Relaxed structures: P-3m1 Sb2Te(0001) on P-6m2 TaN(10-11)

4 cells of Sb2Te(0001) on 6 of TaN(10-11), with [1-100] along [10-1-2]; the film is strained by +2.7% and +1.8% in the plane and −3.3% along its normal. The learned potential PET-MAD placed the film on the substrate, for up to three pairs of terminations. DFT then relaxed up to 6 Å on each side of the interface, with the rest of the substrate held and the rest of the film rigid, and the same atoms of each slab alone.

The interface (42 N, 24 Sb, 42 Ta and 12 Te atoms), relaxed in r2SCAN+rVV10:
120
Lattice="0 7.6785 0 -8.7915 0 0 0 0 43.2" pbc="T T F"
N -5.862 2.987 7.153
N -2.931 2.987 7.153
N -0.001 2.987 7.153
N -7.327 6.826 7.153
N -4.396 6.826 7.153
N -1.466 6.826 7.153
Ta -7.321 1.493 7.399
Ta -4.391 1.493 7.399
Ta -1.46 1.493 7.399
Ta -8.787 5.332 7.399
Ta -5.856 5.332 7.399
Ta -2.926 5.332 7.399
N -5.861 0.914 8.978
N -2.93 0.914 8.978
N 0.001 0.914 8.978
N -7.326 4.753 8.978
N -4.395 4.753 8.978
N -1.465 4.753 8.978
Ta -8.79 3.108 9.277
Ta -5.86 3.108 9.277
Ta -2.929 3.108 9.277
Ta -7.325 6.948 9.277
Ta -4.394 6.948 9.277
Ta -1.464 6.948 9.277
N -7.326 2.589 10.898
N -4.396 2.589 10.898
N -1.465 2.589 10.898
N -5.861 6.428 10.898
N -2.93 6.428 10.898
N 0 6.428 10.898
Ta -5.86 0.962 11.184
Ta -2.93 0.962 11.184
Ta 0.001 0.962 11.184
Ta -7.325 4.801 11.184
Ta -4.395 4.801 11.184
Ta -1.464 4.801 11.184
N -7.326 0.446 12.768
N -4.396 0.446 12.768
N -1.465 0.446 12.768
N -5.861 4.285 12.768
N -2.93 4.285 12.768
N 0 4.285 12.768
Ta -7.326 2.646 13.086
Ta -4.396 2.646 13.086
Ta -1.465 2.646 13.086
Ta -5.861 6.485 13.086
Ta -2.93 6.485 13.086
Ta 0 6.485 13.086
N -5.861 2.127 14.682
N -2.933 2.128 14.678
N 0 2.128 14.672
N -7.324 5.968 14.675
N -4.397 5.966 14.682
N -1.467 5.967 14.673
Ta -7.325 0.487 14.984
Ta -4.397 0.485 14.991
Ta -1.468 0.487 14.981
Ta -5.861 4.322 14.989
Ta -2.933 4.323 14.987
Ta 0 4.327 14.982
N -7.324 3.819 16.588
N -4.401 3.81 16.609
N -1.467 3.815 16.581
N -5.859 7.655 16.599
N -2.934 7.653 16.593
N 0 7.658 16.578
Ta -5.864 2.17 16.916
Ta -2.935 2.167 16.904
Ta -0.001 2.169 16.889
Ta -7.325 6.005 16.893
Ta -4.397 5.997 16.912
Ta -1.467 6.003 16.889
N -7.346 1.689 18.407
N -4.396 1.673 18.413
N -1.455 1.677 18.387
N -8.79 5.541 18.37
N -5.87 5.518 18.406
N -2.923 5.501 18.406
Ta -5.859 0.002 18.802
Ta -2.907 0.01 18.788
Ta -0.016 0.032 18.767
Ta -4.388 3.84 18.843
Ta -7.381 3.866 18.81
Ta -1.459 3.868 18.794
Te -2.766 2.902 21.158
Te -6.016 3.428 21.181
Te -4.318 7.092 21.172
Te -7.369 7.172 21.159
Sb -1.442 7.056 21.322
Sb -0.317 4.29 21.464
Sb -6.207 1.116 23.496
Sb -3.948 4.806 23.476
Te -8.381 2.237 24.967
Te -3.902 2.29 25.009
Te -1.849 6.047 25.02
Te -6.235 6.162 24.951
Sb -6.192 3.573 26.915
Sb -1.796 3.573 26.915
Sb -8.39 7.412 26.915
Sb -3.994 7.412 26.915
Te -6.191 1.016 28.554
Te -1.795 1.016 28.554
Te -8.389 4.855 28.554
Te -3.993 4.855 28.554
Sb -8.39 2.287 30.989
Sb -3.994 2.287 30.989
Sb -6.192 6.126 30.989
Sb -1.796 6.126 30.989
Sb -6.195 3.571 32.454
Sb -1.8 3.571 32.454
Sb -8.393 7.41 32.454
Sb -3.998 7.41 32.454
Sb -6.184 1.037 34.724
Sb -1.789 1.037 34.724
Sb -8.382 4.876 34.724
Sb -3.986 4.876 34.724
Sb -8.383 2.317 36.195
Sb -3.987 2.317 36.195
Sb -6.185 6.156 36.195
Sb -1.789 6.156 36.195

The strained slab of P-3m1 Sb2Te(0001) alone (24 Sb and 12 Te atoms), relaxed in r2SCAN+rVV10:
36
Lattice="0 7.6785 0 -8.7915 0 0 0 0 28" pbc="T T F"
Te -6.275 3.607 6.597
Te -1.879 3.607 6.597
Te -8.473 7.446 6.597
Te -4.077 7.446 6.597
Sb -6.276 1.05 8.236
Sb -1.88 1.05 8.236
Sb -8.473 4.889 8.236
Sb -4.078 4.889 8.236
Te -8.474 2.336 10.147
Te -4.078 2.336 10.147
Te -6.276 6.175 10.147
Te -1.88 6.175 10.147
Sb -6.277 3.626 12.069
Sb -1.881 3.626 12.069
Sb -8.475 7.466 12.069
Sb -4.079 7.466 12.069
Te -6.276 1.069 13.708
Te -1.88 1.069 13.708
Te -8.474 4.908 13.708
Te -4.078 4.908 13.708
Sb -8.475 2.34 16.143
Sb -4.079 2.34 16.143
Sb -6.277 6.179 16.143
Sb -1.881 6.179 16.143
Sb -6.28 3.624 17.608
Sb -1.885 3.624 17.608
Sb -8.478 7.463 17.608
Sb -4.082 7.463 17.608
Sb -6.269 1.09 19.879
Sb -1.874 1.09 19.879
Sb -8.467 4.929 19.879
Sb -4.071 4.929 19.879
Sb -8.468 2.371 21.349
Sb -4.072 2.371 21.349
Sb -6.27 6.21 21.349
Sb -1.874 6.21 21.349

The interface (42 N, 24 Sb, 42 Ta and 12 Te atoms), relaxed in r2SCAN+rVV10:
120
Lattice="0 7.6785 0 -8.7915 0 0 0 0 43.2" pbc="T T F"
N -5.862 2.987 7.256
N -2.931 2.987 7.256
N -0.001 2.987 7.256
N -7.327 6.826 7.256
N -4.396 6.826 7.256
N -1.466 6.826 7.256
Ta -7.321 1.493 7.503
Ta -4.391 1.493 7.503
Ta -1.46 1.493 7.503
Ta -8.787 5.332 7.503
Ta -5.856 5.332 7.503
Ta -2.926 5.332 7.503
N -5.861 0.914 9.082
N -2.93 0.914 9.082
N 0.001 0.914 9.082
N -7.326 4.753 9.082
N -4.395 4.753 9.082
N -1.465 4.753 9.082
Ta -8.79 3.108 9.381
Ta -5.86 3.108 9.381
Ta -2.929 3.108 9.381
Ta -7.325 6.948 9.381
Ta -4.394 6.948 9.381
Ta -1.464 6.948 9.381
N -7.326 2.589 11.002
N -4.396 2.589 11.002
N -1.465 2.589 11.002
N -5.861 6.428 11.002
N -2.93 6.428 11.002
N 0 6.428 11.002
Ta -5.86 0.962 11.288
Ta -2.93 0.962 11.288
Ta 0.001 0.962 11.288
Ta -7.325 4.801 11.288
Ta -4.395 4.801 11.288
Ta -1.464 4.801 11.288
N -7.326 0.446 12.872
N -4.396 0.446 12.872
N -1.465 0.446 12.872
N -5.861 4.285 12.872
N -2.93 4.285 12.872
N 0 4.285 12.872
Ta -7.326 2.646 13.19
Ta -4.396 2.646 13.19
Ta -1.465 2.646 13.19
Ta -5.861 6.485 13.19
Ta -2.93 6.485 13.19
Ta 0 6.485 13.19
N -5.861 2.13 14.779
N -2.93 2.128 14.784
N -0.001 2.131 14.776
N -7.325 5.97 14.776
N -4.397 5.967 14.784
N -1.466 5.969 14.779
Ta -7.328 0.49 15.09
Ta -4.396 0.484 15.093
Ta -1.464 0.487 15.09
Ta -5.863 4.326 15.09
Ta -2.93 4.323 15.093
Ta 0.001 4.329 15.09
N -7.327 3.827 16.679
N -4.396 3.812 16.701
N -1.466 3.821 16.692
N -5.861 7.66 16.692
N -2.93 7.652 16.701
N 0 7.666 16.679
Ta -5.863 2.169 17.003
Ta -2.925 2.163 17.014
Ta 0 2.178 17.003
Ta -7.327 6.017 17.003
Ta -4.401 6.002 17.014
Ta -1.464 6.008 17.003
N -7.333 1.714 18.481
N -4.393 1.665 18.5
N -1.457 1.68 18.526
N -5.871 5.519 18.526
N -2.934 5.505 18.5
N -8.785 5.553 18.481
Ta -8.781 0.045 18.908
Ta -5.895 0.028 18.92
Ta -4.403 3.828 18.902
Ta -7.338 3.884 18.907
Ta -1.433 3.867 18.92
Ta -2.924 7.667 18.903
Sb -5.968 2.835 21.229
Sb -1.359 6.671 21.23
Sb -2.866 3.308 21.346
Sb -4.465 7.147 21.345
Sb -7.43 0.119 21.49
Sb -8.694 3.951 21.489
Sb -2.576 0.999 22.97
Sb -4.756 4.84 22.971
Sb -4.741 2.248 24.996
Sb -0.376 2.229 24.975
Sb -6.958 6.068 24.974
Sb -2.592 6.088 24.997
Sb -6.964 3.538 26.484
Sb -2.568 3.538 26.484
Sb -4.766 7.377 26.484
Sb -0.37 7.377 26.484
Te -6.965 0.972 28.918
Te -2.569 0.972 28.918
Te -4.767 4.811 28.918
Te -0.371 4.811 28.918
Sb -4.767 2.255 30.557
Sb -0.371 2.255 30.557
Sb -6.965 6.094 30.557
Sb -2.569 6.094 30.557
Te -6.962 3.553 32.434
Te -2.566 3.553 32.434
Te -4.764 7.392 32.434
Te -0.368 7.392 32.434
Sb -6.959 1.007 34.359
Sb -2.563 1.007 34.359
Sb -4.761 4.847 34.359
Sb -0.365 4.847 34.359
Te -4.762 2.291 35.988
Te -0.366 2.291 35.988
Te -6.96 6.13 35.988
Te -2.564 6.13 35.988

The strained slab of P-3m1 Sb2Te(0001) alone (24 Sb and 12 Te atoms), relaxed in r2SCAN+rVV10:
36
Lattice="0 7.6785 0 -8.7915 0 0 0 0 28" pbc="T T F"
Sb -6.978 3.572 6.598
Sb -2.581 3.573 6.6
Sb -4.779 7.411 6.597
Sb -0.383 7.413 6.598
Sb -6.976 1.008 8.093
Sb -2.582 1.008 8.093
Sb -4.78 4.847 8.093
Sb -0.383 4.849 8.093
Sb -4.781 2.314 10.363
Sb -0.386 2.314 10.363
Sb -6.979 6.153 10.363
Sb -2.583 6.153 10.363
Sb -6.979 3.593 11.849
Sb -2.583 3.593 11.849
Sb -4.781 7.433 11.849
Sb -0.386 7.433 11.849
Te -6.98 1.027 14.283
Te -2.584 1.027 14.283
Te -4.782 4.866 14.283
Te -0.387 4.866 14.283
Sb -4.782 2.31 15.922
Sb -0.386 2.31 15.922
Sb -6.98 6.15 15.922
Sb -2.584 6.15 15.922
Te -6.977 3.608 17.799
Te -2.581 3.608 17.799
Te -4.779 7.447 17.799
Te -0.383 7.447 17.799
Sb -6.974 1.063 19.724
Sb -2.578 1.063 19.724
Sb -4.776 4.902 19.724
Sb -0.381 4.902 19.724
Te -4.777 2.346 21.352
Te -0.381 2.346 21.352
Te -6.975 6.186 21.352
Te -2.579 6.186 21.352
